Relaxed structures: R-3m PtCoO2(01-12) on F-43m AlSb(110)

3 cells of PtCoO2(01-12) on 2 of AlSb(110), with [01-1-1] along [001]; the film is strained by +3.2% and +0.1% in the plane and −1.1% along its normal. The learned potential PET-MAD placed the film on the substrate, for up to three pairs of terminations. DFT then relaxed up to 6 Å on each side of the interface, with the rest of the substrate held and the rest of the film rigid, and the same atoms of each slab alone.

The strained slab of R-3m PtCoO2(01-12) alone (15 Co, 30 O and 15 Pt atoms), relaxed in r2SCAN+rVV10:
60
Lattice="0 6.1652 0 -8.7189 0 0 0 0 24" pbc="T T F"
O -7.278 4.881 6.9
O -4.372 4.881 6.9
O -1.466 4.881 6.901
Pt -7.278 0.604 7.445
Pt -4.372 0.604 7.445
Pt -1.466 0.604 7.445
Co -5.825 3.82 7.393
Co -2.919 3.82 7.393
Co -0.013 3.82 7.393
O -7.279 2.599 7.834
O -4.372 2.599 7.834
O -1.466 2.599 7.834
O -5.825 4.206 9.203
O -2.919 4.206 9.203
O -0.013 4.206 9.203
Co -7.278 3.062 9.668
Co -4.372 3.061 9.668
Co -1.466 3.061 9.668
Pt -5.825 6.141 9.714
Pt -2.918 6.141 9.714
Pt -0.012 6.141 9.714
O -5.825 1.921 10.185
O -2.919 1.921 10.185
O -0.013 1.921 10.185
O -7.278 3.562 11.503
O -4.372 3.562 11.503
O -1.466 3.562 11.503
Co -5.825 2.422 12
Co -2.919 2.422 12
Co -0.012 2.422 12
Pt -7.278 5.505 12
Pt -4.372 5.505 12
Pt -1.465 5.505 12
O -7.277 1.292 12.498
O -4.371 1.292 12.498
O -1.464 1.292 12.498
O -5.824 2.927 13.809
O -2.918 2.927 13.809
O -0.011 2.927 13.809
Co -7.277 1.799 14.321
Co -4.371 1.799 14.321
Co -1.465 1.799 14.321
Pt -5.825 4.877 14.274
Pt -2.919 4.877 14.274
Pt -0.013 4.877 14.274
O -5.823 0.664 14.789
O -2.917 0.664 14.789
O -0.011 0.664 14.789
O -7.275 2.275 16.17
O -4.368 2.275 16.17
O -1.462 2.275 16.17
Pt -7.276 4.261 16.538
Pt -4.37 4.261 16.538
Pt -1.464 4.261 16.538
Co -5.822 1.052 16.59
Co -2.916 1.052 16.59
Co -0.009 1.052 16.59
O -7.276 6.148 17.066
O -4.37 6.148 17.066
O -1.463 6.148 17.066
